Relaxed surfaces of V3Ge7O20 (Cmmm)

Miller indices refer to the conventional cell with roughly a = 6.2 Å, b = 6.2 Å, c = 14.6 Å. A slab's termination, or an adsorbate's site, needn't be the most stable one. Unless it was free, the lattice is the bulk crystal's, which may come from another functional.

A (001) slab with O added as an adsorbate (28 Ge, 81 O and 12 V atoms, net moment 2 μB), relaxed in r2SCAN+U with the first 36 atoms held:
121
Lattice="-4.3999 4.4192 0 -4.4385 -4.4192 0 0 0 42.1658" pbc="T T F"
O -7.847 -0.994 5.98
O -3.429 -0.993 5.977
O -5.409 0.992 5.973
O -0.989 0.991 5.97
Ge -6.618 2.208 6.335
Ge -2.196 2.206 6.335
V -4.416 -0.003 7.429
V -4.393 4.413 7.429
O -3.114 -3.098 7.645
O -5.742 -1.324 7.645
O -3.093 1.32 7.645
O -5.724 3.096 7.645
O -7.973 -0.867 9.012
O -3.555 -0.866 9.013
O -5.282 0.865 9.013
O -0.862 0.864 9.014
Ge -6.618 2.209 9.086
Ge -2.197 2.207 9.086
O -3.085 -3.071 10.469
O -5.773 -1.348 10.469
O -1.354 -1.348 10.469
Ge -4.419 0 10.468
Ge 0 0 10.468
O -3.066 1.348 10.469
Ge -2.219 -2.21 11.909
O -3.556 -0.867 11.897
O -5.282 0.867 11.897
O -0.863 0.867 11.897
Ge -2.2 2.21 11.909
O -3.537 3.553 11.897
O -3.076 -3.063 13.372
O -5.781 -1.356 13.372
O -1.362 -1.356 13.372
V -4.419 0 13.372
V 0 0 13.372
O -3.057 1.356 13.372
Ge -2.219 -2.209 14.836
O -7.974 -0.865 14.846
O -3.555 -0.864 14.847
O -5.283 0.865 14.847
O -0.864 0.865 14.846
Ge -2.2 2.21 14.835
O -3.086 -3.069 16.274
O -5.77 -1.349 16.274
Ge -4.419 0 16.277
Ge 0.001 0 16.274
O -3.067 1.35 16.275
O -5.751 3.07 16.274
Ge -6.638 -2.209 17.712
Ge -2.218 -2.209 17.712
O -7.972 -0.863 17.702
O -3.552 -0.863 17.705
O -5.285 0.864 17.705
O -0.865 0.864 17.702
V -4.437 -4.418 19.177
O -3.086 -3.063 19.175
O -5.77 -1.355 19.174
V -4.418 0.001 19.185
O -3.066 1.356 19.174
O -5.75 3.065 19.175
Ge -6.637 -2.209 20.638
Ge -2.218 -2.209 20.639
O -7.947 -0.885 20.635
O -3.529 -0.885 20.64
O -5.307 0.887 20.64
O -0.889 0.887 20.635
V -4.437 -4.418 22.083
O -3.086 -3.063 22.103
O -5.769 -1.354 22.102
V -4.418 0.001 22.102
O -3.066 1.357 22.102
O -5.75 3.065 22.102
Ge -6.637 -2.208 23.566
Ge -2.218 -2.208 23.568
O -7.968 -0.863 23.562
O -3.552 -0.86 23.579
O -5.283 0.863 23.578
O -0.867 0.865 23.563
Ge -4.437 -4.418 24.974
O -3.087 -3.067 25.002
O -5.769 -1.351 25.006
Ge -4.417 0.001 25.016
O -3.066 1.353 25.006
O -5.747 3.069 25.002
Ge -6.637 -2.208 26.448
O -7.971 -0.859 26.408
O -3.548 -0.861 26.443
O -5.286 0.863 26.442
O -0.864 0.863 26.408
Ge -6.617 2.211 26.453
V -4.436 -4.418 27.843
O -3.08 -3.058 27.914
O -5.774 -1.361 27.907
V -4.417 0.001 27.936
O -3.063 1.366 27.906
O -5.751 3.058 27.914
O -7.956 -0.872 29.326
O -0.88 0.877 29.325
Ge -6.638 -2.207 29.391
O -3.552 -0.858 29.408
O -5.28 0.859 29.415
Ge -6.615 2.209 29.411
Ge -8.836 0.001 30.653
O -3.107 -3.075 30.817
O -5.777 -1.347 30.829
O -3.062 1.354 30.828
O -5.732 3.083 30.817
Ge -4.411 -0.004 30.871
O -5.283 -3.557 32.148
O -3.547 3.557 32.152
O -3.498 -0.893 32.299
O -5.365 0.923 32.308
Ge -6.634 -2.209 32.361
Ge -2.236 -2.191 32.396
V -8.837 0 33.387
O -5.697 -1.301 33.585
O -3.145 1.311 33.583
O -3.24 -3.214 33.794
O -1.222 -1.179 33.792
V -4.473 0.056 33.799
O -4.616 0.199 35.351

A (001) slab with O added as an adsorbate (28 Ge, 81 O and 12 V atoms, net moment 2 μB), relaxed in r2SCAN+U with the first 36 atoms held:
121
Lattice="-4.3999 4.4192 0 -4.4385 -4.4192 0 0 0 42.1658" pbc="T T F"
O -7.847 -0.994 5.98
O -3.429 -0.993 5.977
O -5.409 0.992 5.973
O -0.989 0.991 5.97
Ge -6.618 2.208 6.335
Ge -2.196 2.206 6.335
V -4.416 -0.003 7.429
V -4.393 4.413 7.429
O -3.114 -3.098 7.645
O -5.742 -1.324 7.645
O -3.093 1.32 7.645
O -5.724 3.096 7.645
O -7.973 -0.867 9.012
O -3.555 -0.866 9.013
O -5.282 0.865 9.013
O -0.862 0.864 9.014
Ge -6.618 2.209 9.086
Ge -2.197 2.207 9.086
O -3.085 -3.071 10.469
O -5.773 -1.348 10.469
O -1.354 -1.348 10.469
Ge -4.419 0 10.468
Ge 0 0 10.468
O -3.066 1.348 10.469
Ge -2.219 -2.21 11.909
O -3.556 -0.867 11.897
O -5.282 0.867 11.897
O -0.863 0.867 11.897
Ge -2.2 2.21 11.909
O -3.537 3.553 11.897
O -3.076 -3.063 13.372
O -5.781 -1.356 13.372
O -1.362 -1.356 13.372
V -4.419 0 13.372
V 0 0 13.372
O -3.057 1.356 13.372
Ge -2.219 -2.21 14.836
O -3.557 -0.866 14.847
O -5.282 0.866 14.847
O -0.863 0.866 14.846
Ge -2.2 2.209 14.836
O -3.537 3.552 14.846
O -3.085 -3.072 16.274
O -5.773 -1.348 16.275
O -1.353 -1.348 16.274
Ge -4.419 0 16.277
Ge 0 0 16.274
O -3.065 1.348 16.275
Ge -2.219 -2.21 17.712
O -3.556 -0.867 17.705
O -5.282 0.867 17.705
O -0.862 0.866 17.702
Ge -2.2 2.209 17.712
O -3.537 3.552 17.702
O -5.776 -1.351 19.175
O -1.356 -1.35 19.175
V -4.419 0 19.185
V 0 0 19.178
O -7.482 1.349 19.175
O -3.062 1.35 19.175
Ge -2.219 -2.21 20.64
O -3.533 -0.89 20.64
O -5.304 0.889 20.641
O -0.886 0.89 20.635
Ge -2.2 2.209 20.639
O -3.514 3.529 20.635
O -5.775 -1.351 22.102
O -1.356 -1.351 22.103
V -4.419 -0.001 22.103
O -7.482 1.349 22.103
O -3.062 1.35 22.102
V -4.4 4.418 22.083
O -3.557 -0.866 23.579
O -5.28 0.865 23.579
O -0.864 0.868 23.563
Ge -6.619 2.209 23.569
Ge -2.199 2.209 23.567
O -3.535 3.55 23.563
O -5.773 -1.35 25.006
Ge -4.419 -0.001 25.017
O -7.485 1.346 25.003
O -3.064 1.348 25.006
O -5.752 3.071 25.003
Ge -4.399 4.418 24.975
O -3.555 -0.869 26.443
O -5.282 0.866 26.442
O -0.861 0.865 26.409
Ge -2.2 2.209 26.449
O -3.538 3.553 26.409
Ge -6.618 2.208 26.453
V 0 0 27.844
O -5.782 -1.356 27.907
V -4.417 -0.002 27.937
O -7.475 1.352 27.914
O -3.057 1.357 27.907
O -5.758 3.061 27.914
O -0.877 0.88 29.326
O -3.525 3.541 29.329
O -3.556 -0.867 29.408
O -5.275 0.859 29.417
Ge -6.615 2.205 29.411
Ge -2.201 2.211 29.393
Ge -0.002 0.001 30.655
O -3.102 -3.085 30.817
O -5.776 -1.352 30.83
O -1.339 -1.333 30.817
O -3.063 1.352 30.829
Ge -4.409 -0.01 30.874
O -0.848 0.849 32.148
O -3.538 3.555 32.154
O -3.516 -0.905 32.294
O -5.358 0.94 32.308
Ge -2.245 -2.185 32.393
Ge -2.187 2.196 32.361
V -4.389 4.407 33.388
O -5.711 -1.289 33.586
O -3.128 1.29 33.587
O -3.256 -3.201 33.794
O -1.223 -1.179 33.794
V -4.492 0.073 33.799
O -4.696 0.277 35.338

A (001) slab with O2H added as an adsorbate (28 Ge, 1 H, 82 O and 12 V atoms, net moment 1 μB), relaxed in r2SCAN+U with the first 36 atoms held:
123
Lattice="-4.3999 4.4192 0 -4.4385 -4.4192 0 0 0 42.1658" pbc="T T F"
O -7.847 -0.994 5.98
O -3.429 -0.993 5.977
O -5.409 0.992 5.973
O -0.989 0.991 5.97
Ge -6.618 2.208 6.335
Ge -2.196 2.206 6.335
V -4.416 -0.003 7.429
V -4.393 4.413 7.429
O -3.114 -3.098 7.645
O -5.742 -1.324 7.645
O -3.093 1.32 7.645
O -5.724 3.096 7.645
O -7.973 -0.867 9.012
O -3.555 -0.866 9.013
O -5.282 0.865 9.013
O -0.862 0.864 9.014
Ge -6.618 2.209 9.086
Ge -2.197 2.207 9.086
O -3.085 -3.071 10.469
O -5.773 -1.348 10.469
O -1.354 -1.348 10.469
Ge -4.419 0 10.468
Ge 0 0 10.468
O -3.066 1.348 10.469
Ge -2.219 -2.21 11.909
O -3.556 -0.867 11.897
O -5.282 0.867 11.897
O -0.863 0.867 11.897
Ge -2.2 2.21 11.909
O -3.537 3.553 11.897
O -3.076 -3.063 13.372
O -5.781 -1.356 13.372
O -1.362 -1.356 13.372
V -4.419 0 13.372
V 0 0 13.372
O -3.057 1.356 13.372
Ge -2.219 -2.209 14.836
O -7.974 -0.865 14.847
O -3.555 -0.865 14.847
O -5.284 0.865 14.846
O -0.864 0.865 14.847
Ge -2.2 2.21 14.836
O -3.087 -3.069 16.274
O -5.771 -1.349 16.275
Ge -4.419 0 16.275
Ge 0 0 16.276
O -3.068 1.35 16.275
O -5.752 3.07 16.274
Ge -2.22 -2.209 17.712
O -7.973 -0.863 17.704
O -3.554 -0.863 17.704
O -5.286 0.864 17.703
O -0.866 0.864 17.704
Ge -2.2 2.21 17.713
O -3.087 -3.064 19.174
O -5.771 -1.355 19.175
V -4.42 0.001 19.18
V -0.001 0.001 19.183
O -3.068 1.355 19.175
O -5.752 3.064 19.174
Ge -2.22 -2.209 20.638
O -7.95 -0.885 20.639
O -3.53 -0.886 20.637
O -5.309 0.887 20.637
O -0.89 0.886 20.639
Ge -2.2 2.21 20.64
O -3.087 -3.063 22.102
O -5.772 -1.355 22.103
V -4.42 0 22.09
V 0 0 22.096
O -3.068 1.356 22.103
O -5.752 3.065 22.102
Ge -2.22 -2.209 23.565
O -7.973 -0.862 23.574
O -3.553 -0.863 23.569
O -5.287 0.864 23.568
O -0.867 0.863 23.574
Ge -2.201 2.21 23.57
O -3.088 -3.067 25.003
O -5.771 -1.35 25.006
Ge -4.42 0.001 24.989
Ge -0.001 0.001 25.003
O -3.069 1.352 25.006
O -5.751 3.069 25.003
Ge -2.219 -2.209 26.443
O -7.973 -0.861 26.433
O -3.554 -0.863 26.42
O -5.286 0.863 26.42
O -0.867 0.864 26.433
Ge -2.202 2.211 26.455
V -4.44 -4.416 27.908
O -3.081 -3.057 27.904
O -5.779 -1.36 27.917
V -4.419 -0.001 27.876
O -3.062 1.362 27.915
O -5.758 3.06 27.904
O -5.301 -3.55 29.388
Ge -2.219 -2.207 29.379
O -3.553 -0.87 29.354
O -5.287 0.874 29.351
Ge -2.202 2.209 29.411
O -3.539 3.553 29.389
Ge -4.422 0.012 30.733
O -5.787 -1.334 30.836
O -1.354 -1.344 30.815
Ge -8.836 0 30.804
O -7.471 1.331 30.807
O -3.061 1.35 30.833
O -3.586 -0.901 32.145
O -5.295 -3.529 32.24
O -5.268 0.889 32.187
Ge -2.227 -2.211 32.305
O -3.523 3.517 32.289
Ge -6.611 -2.207 32.379
V -4.375 0.004 33.496
O -3.181 -3.138 33.579
O -1.324 -1.22 33.591
V -0.014 -0.005 33.678
O -3.075 1.182 33.697
O -5.69 -1.247 33.784
H -6.971 -0.936 34.939
O -3.498 3.25 35.108
O -8.652 -0.015 35.496

A (001) slab with O2H added as an adsorbate (28 Ge, 1 H, 82 O and 12 V atoms, net moment 1 μB), relaxed in r2SCAN+U with the first 36 atoms held:
123
Lattice="-4.3999 4.4192 0 -4.4385 -4.4192 0 0 0 42.1658" pbc="T T F"
O -7.847 -0.994 5.98
O -3.429 -0.993 5.977
O -5.409 0.992 5.973
O -0.989 0.991 5.97
Ge -6.618 2.208 6.335
Ge -2.196 2.206 6.335
V -4.416 -0.003 7.429
V -4.393 4.413 7.429
O -3.114 -3.098 7.645
O -5.742 -1.324 7.645
O -3.093 1.32 7.645
O -5.724 3.096 7.645
O -7.973 -0.867 9.012
O -3.555 -0.866 9.013
O -5.282 0.865 9.013
O -0.862 0.864 9.014
Ge -6.618 2.209 9.086
Ge -2.197 2.207 9.086
O -3.085 -3.071 10.469
O -5.773 -1.348 10.469
O -1.354 -1.348 10.469
Ge -4.419 0 10.468
Ge 0 0 10.468
O -3.066 1.348 10.469
Ge -2.219 -2.21 11.909
O -3.556 -0.867 11.897
O -5.282 0.867 11.897
O -0.863 0.867 11.897
Ge -2.2 2.21 11.909
O -3.537 3.553 11.897
O -3.076 -3.063 13.372
O -5.781 -1.356 13.372
O -1.362 -1.356 13.372
V -4.419 0 13.372
V 0 0 13.372
O -3.057 1.356 13.372
Ge -2.22 -2.209 14.836
O -7.975 -0.865 14.847
O -3.555 -0.865 14.847
O -5.284 0.865 14.847
O -0.865 0.865 14.847
Ge -2.2 2.21 14.836
O -3.088 -3.069 16.274
O -5.772 -1.349 16.275
Ge -4.42 0 16.276
Ge -0.001 0 16.276
O -3.069 1.35 16.275
O -5.753 3.07 16.275
Ge -2.221 -2.209 17.712
O -7.974 -0.863 17.704
O -3.555 -0.863 17.704
O -5.287 0.864 17.704
O -0.868 0.864 17.704
Ge -2.202 2.21 17.713
O -3.089 -3.063 19.175
O -5.773 -1.354 19.175
V -4.421 0.001 19.181
V -0.002 0.001 19.182
O -3.07 1.356 19.175
O -5.754 3.065 19.175
Ge -2.222 -2.209 20.639
O -7.952 -0.885 20.639
O -3.532 -0.885 20.638
O -5.312 0.887 20.637
O -0.892 0.887 20.638
Ge -2.203 2.21 20.641
O -3.09 -3.063 22.102
O -5.774 -1.355 22.104
V -4.422 0.001 22.092
V -0.003 0.001 22.094
O -3.071 1.356 22.104
O -5.755 3.065 22.102
Ge -2.223 -2.209 23.565
O -7.975 -0.862 23.573
O -3.556 -0.862 23.571
O -5.29 0.864 23.57
O -0.871 0.864 23.573
Ge -2.204 2.211 23.571
O -3.092 -3.067 25.003
O -5.774 -1.35 25.007
Ge -4.423 0.001 24.994
Ge -0.005 0.001 24.998
O -3.073 1.353 25.007
O -5.755 3.069 25.003
Ge -2.223 -2.21 26.445
O -7.977 -0.859 26.429
O -3.556 -0.862 26.424
O -5.291 0.863 26.423
O -0.872 0.863 26.43
Ge -2.206 2.212 26.457
O -3.087 -3.057 27.906
O -5.784 -1.358 27.917
V -4.42 0.001 27.885
V -0.007 0.003 27.896
O -3.07 1.367 27.916
O -5.76 3.057 27.905
Ge -2.223 -2.209 29.383
O -3.552 -0.867 29.36
O -5.294 0.87 29.359
O -0.879 0.868 29.373
Ge -2.208 2.218 29.417
O -3.545 3.557 29.385
O -5.778 -1.347 30.837
Ge -4.425 0.009 30.751
Ge -0.025 0.006 30.774
O -7.492 1.332 30.812
O -3.064 1.354 30.837
O -5.753 3.064 30.82
O -5.288 -3.555 32.233
O -3.549 -0.867 32.156
O -5.294 0.885 32.19
Ge -2.258 -2.226 32.316
O -3.503 3.513 32.271
Ge -6.598 -2.247 32.399
V -4.411 -0.009 33.524
O -3.181 -3.099 33.636
O -1.293 -1.261 33.625
V -4.382 4.315 33.611
O -5.652 -1.278 33.697
O -3.122 1.223 33.699
H -7.212 1.098 35.218
O -8.243 -0.409 35.269
O -7.507 0.511 35.982

A (001) slab with O2H added as an adsorbate (28 Ge, 1 H, 82 O and 12 V atoms, net moment 1 μB), relaxed in r2SCAN+U with the first 36 atoms held:
123
Lattice="-4.3999 4.4192 0 -4.4385 -4.4192 0 0 0 42.1658" pbc="T T F"
O -7.847 -0.994 5.98
O -3.429 -0.993 5.977
O -5.409 0.992 5.973
O -0.989 0.991 5.97
Ge -6.618 2.208 6.335
Ge -2.196 2.206 6.335
V -4.416 -0.003 7.429
V -4.393 4.413 7.429
O -3.114 -3.098 7.645
O -5.742 -1.324 7.645
O -3.093 1.32 7.645
O -5.724 3.096 7.645
O -7.973 -0.867 9.012
O -3.555 -0.866 9.013
O -5.282 0.865 9.013
O -0.862 0.864 9.014
Ge -6.618 2.209 9.086
Ge -2.197 2.207 9.086
O -3.085 -3.071 10.469
O -5.773 -1.348 10.469
O -1.354 -1.348 10.469
Ge -4.419 0 10.468
Ge 0 0 10.468
O -3.066 1.348 10.469
Ge -2.219 -2.21 11.909
O -3.556 -0.867 11.897
O -5.282 0.867 11.897
O -0.863 0.867 11.897
Ge -2.2 2.21 11.909
O -3.537 3.553 11.897
O -3.076 -3.063 13.372
O -5.781 -1.356 13.372
O -1.362 -1.356 13.372
V -4.419 0 13.372
V 0 0 13.372
O -3.057 1.356 13.372
Ge -2.219 -2.21 14.836
O -7.974 -0.865 14.847
O -3.555 -0.865 14.847
O -5.283 0.865 14.847
O -0.864 0.865 14.847
Ge -2.2 2.21 14.836
O -3.087 -3.07 16.274
O -5.771 -1.35 16.275
Ge -4.419 0 16.276
Ge 0 0 16.276
O -3.067 1.35 16.275
O -5.752 3.069 16.274
Ge -2.219 -2.21 17.712
O -7.972 -0.863 17.704
O -3.553 -0.863 17.704
O -5.285 0.863 17.704
O -0.866 0.863 17.704
Ge -2.2 2.209 17.713
O -3.086 -3.064 19.174
O -5.771 -1.355 19.175
V -4.419 -0.001 19.181
V 0 -0.001 19.182
O -3.067 1.355 19.175
O -5.751 3.064 19.174
O -7.948 -0.886 20.639
O -3.529 -0.886 20.637
O -5.308 0.886 20.637
O -0.889 0.886 20.639
Ge -6.619 2.209 20.638
Ge -2.2 2.209 20.641
O -3.086 -3.064 22.102
O -5.77 -1.356 22.104
V -4.419 -0.001 22.091
O -3.067 1.355 22.104
O -5.751 3.063 22.102
V -4.399 4.418 22.095
O -7.971 -0.863 23.573
O -3.551 -0.864 23.57
O -5.286 0.862 23.57
O -0.866 0.862 23.573
Ge -6.618 2.209 23.565
Ge -2.199 2.209 23.571
O -3.087 -3.068 25.002
O -5.769 -1.353 25.007
Ge -4.418 -0.001 24.993
O -3.068 1.351 25.007
O -5.749 3.067 25.002
Ge -4.399 4.419 24.999
O -7.971 -0.861 26.43
O -3.55 -0.863 26.422
O -5.285 0.861 26.422
O -0.866 0.86 26.431
Ge -6.617 2.208 26.443
Ge -2.199 2.209 26.458
O -3.081 -3.058 27.904
O -5.776 -1.363 27.917
V -4.417 -0.001 27.882
O -3.063 1.364 27.917
O -5.753 3.055 27.904
V -4.399 4.419 27.9
O -7.97 -0.862 29.385
O -3.545 -0.868 29.356
O -5.29 0.865 29.357
O -0.868 0.864 29.379
Ge -6.617 2.208 29.378
Ge -2.201 2.21 29.419
Ge -4.417 0.001 30.745
Ge -4.442 -4.415 30.783
O -3.09 -3.073 30.813
O -5.766 -1.357 30.836
O -3.063 1.351 30.836
O -5.745 3.072 30.81
O -3.552 -0.872 32.17
O -5.296 0.876 32.172
Ge -2.222 -2.2 32.308
O -7.932 -0.895 32.26
O -0.879 0.867 32.252
Ge -6.615 -2.225 32.404
V -4.423 0.01 33.515
O -3.192 -3.151 33.581
V -8.804 -0.031 33.616
O -5.668 3.153 33.586
O -5.666 -1.27 33.726
O -3.148 1.248 33.714
O -4.32 4.216 35.424
O -7.916 0.622 36.193
H -4.141 -3.128 36.511

A (001) slab with O2H added as an adsorbate (28 Ge, 1 H, 82 O and 12 V atoms, net moment 1 μB), relaxed in r2SCAN+U with the first 36 atoms held:
123
Lattice="-4.3999 4.4192 0 -4.4385 -4.4192 0 0 0 42.1658" pbc="T T F"
O -7.847 -0.994 5.98
O -3.429 -0.993 5.977
O -5.409 0.992 5.973
O -0.989 0.991 5.97
Ge -6.618 2.208 6.335
Ge -2.196 2.206 6.335
V -4.416 -0.003 7.429
V -4.393 4.413 7.429
O -3.114 -3.098 7.645
O -5.742 -1.324 7.645
O -3.093 1.32 7.645
O -5.724 3.096 7.645
O -7.973 -0.867 9.012
O -3.555 -0.866 9.013
O -5.282 0.865 9.013
O -0.862 0.864 9.014
Ge -6.618 2.209 9.086
Ge -2.197 2.207 9.086
O -3.085 -3.071 10.469
O -5.773 -1.348 10.469
O -1.354 -1.348 10.469
Ge -4.419 0 10.468
Ge 0 0 10.468
O -3.066 1.348 10.469
Ge -2.219 -2.21 11.909
O -3.556 -0.867 11.897
O -5.282 0.867 11.897
O -0.863 0.867 11.897
Ge -2.2 2.21 11.909
O -3.537 3.553 11.897
O -3.076 -3.063 13.372
O -5.781 -1.356 13.372
O -1.362 -1.356 13.372
V -4.419 0 13.372
V 0 0 13.372
O -3.057 1.356 13.372
Ge -2.219 -2.21 14.836
O -3.557 -0.866 14.847
O -5.282 0.867 14.847
O -0.863 0.866 14.847
Ge -2.2 2.21 14.836
O -3.537 3.553 14.847
O -3.085 -3.071 16.275
O -5.773 -1.348 16.275
O -1.354 -1.348 16.275
Ge -4.419 0 16.275
Ge 0 0 16.276
O -3.066 1.348 16.275
Ge -2.219 -2.209 17.712
O -3.557 -0.867 17.704
O -5.282 0.867 17.704
O -0.863 0.867 17.705
Ge -2.2 2.21 17.713
O -3.537 3.553 17.705
O -3.082 -3.069 19.175
O -5.776 -1.35 19.176
O -1.357 -1.35 19.175
V -4.419 0 19.181
V 0 0 19.183
O -3.063 1.35 19.176
Ge -2.219 -2.21 20.639
O -3.534 -0.89 20.637
O -5.305 0.89 20.638
O -0.886 0.89 20.64
Ge -2.2 2.21 20.641
O -3.515 3.529 20.639
O -3.082 -3.069 22.102
O -5.776 -1.35 22.104
O -1.357 -1.35 22.102
V -4.419 0 22.091
V 0 0 22.097
O -3.063 1.35 22.104
Ge -2.219 -2.21 23.566
O -3.556 -0.868 23.569
O -5.283 0.868 23.57
O -0.863 0.867 23.575
Ge -2.2 2.21 23.57
O -3.538 3.552 23.575
O -3.085 -3.072 25.004
O -5.773 -1.347 25.007
O -1.355 -1.347 25.004
Ge -4.419 0 24.991
Ge 0 0 25.004
O -3.065 1.347 25.007
O -5.3 -3.553 26.434
Ge -2.22 -2.209 26.444
O -3.558 -0.867 26.421
O -5.281 0.868 26.421
O -3.539 3.552 26.434
Ge -2.199 2.209 26.456
O -5.783 -1.354 27.916
O -1.364 -1.354 27.905
V -4.42 0.002 27.878
O -7.474 1.353 27.905
O -3.054 1.354 27.918
V -4.4 4.417 27.91
O -5.296 -3.547 29.391
Ge -6.636 -2.208 29.412
O -3.557 -0.878 29.353
O -5.282 0.875 29.356
Ge -6.619 2.208 29.381
O -3.543 3.547 29.389
Ge -4.418 -0.012 30.735
O -5.783 -1.345 30.834
O -1.372 -1.329 30.808
Ge -0.003 0 30.807
O -7.483 1.343 30.816
O -3.05 1.332 30.837
O -5.254 0.901 32.147
O -3.57 -0.887 32.189
O -3.554 3.523 32.242
O -5.309 -3.506 32.288
Ge -6.613 2.21 32.307
Ge -2.232 2.21 32.377
V -4.466 -0.003 33.499
O -7.509 1.208 33.594
O -5.671 3.148 33.579
V -4.434 -4.407 33.683
O -5.76 -1.183 33.696
O -3.146 1.251 33.788
H -1.88 0.971 34.899
O -5.347 -3.231 35.093
O -0.214 0.027 35.498

A (001) slab (28 Ge, 80 O and 12 V atoms), relaxed in r2SCAN+U with the first 36 atoms held:
120
Lattice="-4.3999 4.4192 0 -4.4385 -4.4192 0 0 0 42.1658" pbc="T T F"
O -7.847 -0.994 5.98
O -3.429 -0.993 5.977
O -5.409 0.992 5.973
O -0.989 0.991 5.97
Ge -6.618 2.208 6.335
Ge -2.196 2.206 6.335
V -4.416 -0.003 7.429
V -4.393 4.413 7.429
O -3.114 -3.098 7.645
O -5.742 -1.324 7.645
O -3.093 1.32 7.645
O -5.724 3.096 7.645
O -7.973 -0.867 9.012
O -3.555 -0.866 9.013
O -5.282 0.865 9.013
O -0.862 0.864 9.014
Ge -6.618 2.209 9.086
Ge -2.197 2.207 9.086
O -3.085 -3.071 10.469
O -5.773 -1.348 10.469
O -1.354 -1.348 10.469
Ge -4.419 0 10.468
Ge 0 0 10.468
O -3.066 1.348 10.469
Ge -2.219 -2.21 11.909
O -3.556 -0.867 11.897
O -5.282 0.867 11.897
O -0.863 0.867 11.897
Ge -2.2 2.21 11.909
O -3.537 3.553 11.897
O -3.076 -3.063 13.372
O -5.781 -1.356 13.372
O -1.362 -1.356 13.372
V -4.419 0 13.372
V 0 0 13.372
O -3.057 1.356 13.372
Ge -2.219 -2.21 14.836
O -3.557 -0.866 14.847
O -5.282 0.866 14.847
O -0.863 0.866 14.847
Ge -2.2 2.21 14.836
O -3.537 3.553 14.847
O -3.085 -3.072 16.275
O -5.773 -1.348 16.275
O -1.354 -1.348 16.275
Ge -4.419 0 16.276
Ge 0 0 16.276
O -3.066 1.348 16.275
Ge -2.219 -2.21 17.713
O -3.556 -0.867 17.704
O -5.282 0.867 17.704
O -0.863 0.867 17.704
Ge -2.2 2.21 17.713
O -3.537 3.552 17.704
O -3.082 -3.069 19.175
O -5.776 -1.35 19.175
O -1.356 -1.35 19.175
V -4.419 0 19.181
V 0 0 19.181
O -3.063 1.35 19.175
Ge -2.219 -2.21 20.64
O -3.533 -0.89 20.638
O -5.305 0.89 20.638
O -0.886 0.89 20.638
Ge -2.2 2.21 20.64
O -3.514 3.529 20.638
O -3.082 -3.069 22.103
O -5.776 -1.35 22.103
O -1.356 -1.35 22.103
V -4.419 0 22.093
V 0 0 22.093
O -3.063 1.35 22.103
Ge -2.219 -2.21 23.569
O -3.556 -0.867 23.571
O -5.282 0.867 23.571
O -0.863 0.867 23.571
Ge -2.2 2.21 23.569
O -3.537 3.552 23.571
O -3.085 -3.071 25.006
O -5.773 -1.348 25.006
O -1.354 -1.348 25.006
Ge -4.419 0 24.995
Ge 0 0 24.995
O -3.065 1.348 25.006
O -3.557 -0.866 26.425
O -5.282 0.866 26.425
O -0.862 0.866 26.425
O -3.538 3.553 26.425
Ge -2.219 -2.21 26.454
Ge -2.2 2.21 26.453
O -3.076 -3.063 27.913
O -5.781 -1.356 27.913
O -1.362 -1.356 27.914
V -4.419 0 27.886
V 0 0 27.886
O -3.057 1.356 27.914
Ge -2.219 -2.209 29.409
O -3.553 -0.871 29.365
O -5.286 0.871 29.365
O -0.867 0.871 29.365
Ge -2.2 2.209 29.408
O -3.533 3.548 29.365
O -3.085 -3.071 30.835
O -5.773 -1.348 30.835
O -1.354 -1.348 30.834
Ge -4.419 0 30.751
Ge 0 0 30.75
O -3.066 1.348 30.834
O -3.545 -0.878 32.195
O -5.294 0.878 32.195
O -0.874 0.879 32.195
O -3.526 3.541 32.195
Ge -2.22 -2.21 32.383
Ge -2.2 2.21 32.382
V -4.419 0.001 33.53
V -0.001 0 33.53
O -5.685 -1.262 33.709
O -1.268 -1.263 33.709
O -7.571 1.261 33.71
O -3.15 1.264 33.709
